Relaxed structures: Pd(111) on Ta2O5(111) (B-type pentoxide structure)

The metal film is strained to fit the substrate, and the learned potential PET-MAD placed it. DFT then relaxed the substrate's upper half and the film's two nearest planes, with the rest of the film rigid.

The substrate's slab alone (60 O and 24 Ta atoms), relaxed in r2SCAN+rVV10:
84
Lattice="6.3819 7.3254 0 -7.2874 7.3254 0 0 0 29.0315" pbc="T T F"
O -4.645 8.37 5.5
O 2.19 8.37 5.5
O -6.774 6.979 5.936
O 0.061 6.979 5.936
O -4.421 4.797 5.952
O 2.413 4.797 5.952
O 0.587 2.85 6.247
O 0.134 10.175 6.247
O -2.36 2.781 6.409
Ta -4.764 6.576 6.381
Ta 2.071 6.576 6.381
Ta -4.797 9.995 6.421
Ta 2.038 9.995 6.421
O -2.813 10.106 6.409
O -2.901 6.971 7.013
O 3.934 6.97 7.013
O -1.029 4.953 7.202
O -1.481 12.278 7.202
Ta -1.045 6.835 7.433
Ta 5.79 6.835 7.433
Ta -0.874 3.128 7.468
Ta -1.327 10.454 7.468
O -5.647 6.394 7.989
O 1.188 6.394 7.989
O -4.906 9.376 8.139
O 1.929 9.375 8.139
O -0.198 1.28 8.318
O -0.65 8.605 8.318
O 0.588 3.772 9.036
O 0.135 11.097 9.036
O -1.99 3.111 9.109
O -2.442 10.436 9.109
O -1.056 6.126 9.492
O -1.509 13.452 9.492
Ta 1.219 1.891 9.84
O -3.92 5.445 9.83
O 2.915 5.445 9.83
Ta 1.007 5.528 9.813
Ta 0.767 9.217 9.84
Ta 0.554 12.854 9.813
O -5.733 7.46 10.263
O 1.102 7.46 10.263
O -2.856 8.037 10.404
O 3.978 8.036 10.404
Ta -2.269 2.664 10.826
Ta -2.485 6.279 10.811
Ta 4.35 6.279 10.81
O -4.657 10.024 10.835
Ta -2.722 9.99 10.826
O 2.178 10.024 10.835
O -0.277 2.119 11.063
O -0.73 9.445 11.063
O 0.639 5.052 11.564
O 0.186 12.377 11.563
O -1.918 4.396 11.655
O -2.373 11.722 11.655
O -1.157 6.858 12.308
O 5.677 6.858 12.308
O -3.745 6.134 12.487
O 3.089 6.138 12.487
O -2.787 9.115 12.821
O 4.048 9.117 12.823
O -5.633 8.597 13.115
O 1.201 8.602 13.119
Ta -0.309 1.282 13.23
Ta -0.458 5.017 13.223
Ta -0.762 8.608 13.229
Ta -0.912 12.343 13.223
O -0.263 3.217 13.562
O -0.719 10.543 13.562
Ta -4.161 9.066 14.073
Ta 2.674 9.069 14.076
Ta -3.854 5.636 14.209
Ta 2.981 5.638 14.209
O 1.002 5.57 14.257
O 0.548 12.897 14.254
O -1.981 5.326 14.393
O -2.435 12.65 14.395
O 2.886 3.527 14.564
O 2.434 10.853 14.576
O -0.591 0.812 14.874
O -1.043 8.139 14.874
O -3.914 7.425 15.028
O 2.92 7.428 15.027

The substrate's slab alone (60 O and 24 Ta atoms), relaxed in r2SCAN+rVV10:
84
Lattice="6.3819 7.3254 0 -7.2874 7.3254 0 0 0 29.0315" pbc="T T F"
O -4.645 8.37 5.5
O 2.19 8.37 5.5
O -6.774 6.979 5.936
O 0.061 6.979 5.936
O -4.421 4.797 5.952
O 2.413 4.797 5.952
O 0.587 2.85 6.247
O 0.134 10.175 6.247
O -2.36 2.781 6.409
Ta -4.764 6.576 6.381
Ta 2.071 6.576 6.381
Ta -4.797 9.995 6.421
Ta 2.038 9.995 6.421
O -2.813 10.106 6.409
O -2.901 6.971 7.013
O 3.934 6.97 7.013
O -1.029 4.953 7.202
O -1.481 12.278 7.202
Ta -1.045 6.835 7.433
Ta 5.79 6.835 7.433
Ta -0.874 3.128 7.468
Ta -1.327 10.454 7.468
O -5.647 6.394 7.989
O 1.188 6.394 7.989
O -4.906 9.376 8.139
O 1.929 9.375 8.139
O -0.198 1.28 8.318
O -0.65 8.605 8.318
O 0.588 3.772 9.036
O 0.135 11.097 9.036
O -1.99 3.111 9.109
O -2.442 10.436 9.109
O -1.056 6.126 9.492
O -1.509 13.452 9.492
Ta 1.219 1.891 9.84
O -3.92 5.445 9.83
O 2.915 5.445 9.83
Ta 1.007 5.528 9.813
Ta 0.767 9.217 9.84
Ta 0.554 12.854 9.813
O -5.733 7.46 10.263
O 1.102 7.46 10.263
O -2.856 8.037 10.404
O 3.978 8.036 10.404
Ta -2.306 2.683 10.839
Ta -2.499 6.288 10.827
Ta 4.335 6.288 10.827
Ta -2.759 10.008 10.839
O -4.685 10.059 10.811
O 2.149 10.059 10.811
O -0.258 2.06 11.168
O -0.711 9.385 11.168
O -1.886 4.407 11.632
O 0.685 5.067 11.561
O -2.339 11.733 11.632
O 0.232 12.392 11.561
O -1.101 6.898 12.345
O 5.734 6.898 12.345
O -3.676 6.123 12.532
O 3.158 6.123 12.532
O -2.946 9.121 12.663
O 3.889 9.121 12.663
Ta -0.262 1.354 13.222
Ta -0.414 5.06 13.211
Ta -0.714 8.679 13.222
Ta -0.867 12.385 13.211
O -0.267 3.235 13.466
O -0.72 10.56 13.466
O -5.693 8.538 13.639
O 1.142 8.538 13.639
Ta -3.783 5.515 14.248
Ta 3.052 5.515 14.248
O 1.064 5.409 14.27
Ta -3.83 8.933 14.268
Ta 3.004 8.933 14.268
O 0.611 12.735 14.27
O -1.88 5.336 14.426
O -2.333 12.661 14.426
O -1.816 8.53 14.716
O 5.018 8.53 14.716
O -4.167 10.711 14.706
O 2.667 10.711 14.706
O -3.941 7.147 15.161
O 2.893 7.147 15.161

The strained film alone (60 Pd atoms), relaxed in r2SCAN+rVV10:
60
Lattice="6.3819 7.3254 0 -7.2874 7.3254 0 0 0 29.0315" pbc="T T F"
Pd -1.572 1.82 17.436
Pd 1.162 1.82 17.436
Pd -3.089 4.262 17.436
Pd -0.356 4.262 17.436
Pd 2.378 4.262 17.436
Pd -4.607 6.704 17.436
Pd -1.873 6.704 17.436
Pd 0.86 6.704 17.436
Pd 3.594 6.704 17.436
Pd -3.391 9.145 17.436
Pd -0.657 9.145 17.436
Pd 2.076 9.145 17.436
Pd -2.175 11.587 17.436
Pd 0.559 11.587 17.436
Pd -0.959 14.029 17.436
Pd -0.164 2.689 19.678
Pd -4.416 5.131 19.678
Pd -1.682 5.131 19.678
Pd 1.052 5.131 19.678
Pd 3.786 5.131 19.678
Pd -5.934 7.573 19.678
Pd -3.2 7.573 19.678
Pd -0.466 7.573 19.678
Pd 2.268 7.573 19.678
Pd 5.002 7.573 19.678
Pd -4.718 10.015 19.678
Pd -1.984 10.015 19.678
Pd 0.75 10.015 19.678
Pd 3.484 10.015 19.678
Pd -0.768 12.457 19.678
Pd 0.021 1.113 21.885
Pd -1.497 3.555 21.885
Pd 1.237 3.555 21.885
Pd -5.749 5.996 21.885
Pd -3.015 5.996 21.885
Pd -0.281 5.996 21.885
Pd 2.453 5.996 21.885
Pd 5.187 5.996 21.885
Pd -4.533 8.438 21.885
Pd -1.799 8.438 21.885
Pd 0.935 8.438 21.885
Pd 3.669 8.438 21.885
Pd -3.317 10.88 21.885
Pd -0.583 10.88 21.885
Pd 2.151 10.88 21.885
Pd -1.396 1.927 24.132
Pd 1.337 1.927 24.132
Pd -2.914 4.369 24.132
Pd -0.18 4.369 24.132
Pd 2.553 4.369 24.132
Pd -4.432 6.81 24.132
Pd -1.698 6.81 24.132
Pd 1.036 6.81 24.132
Pd 3.769 6.81 24.132
Pd -3.216 9.252 24.132
Pd -0.482 9.252 24.132
Pd 2.252 9.252 24.132
Pd -2 11.694 24.132
Pd 0.734 11.694 24.132
Pd -0.784 14.136 24.132
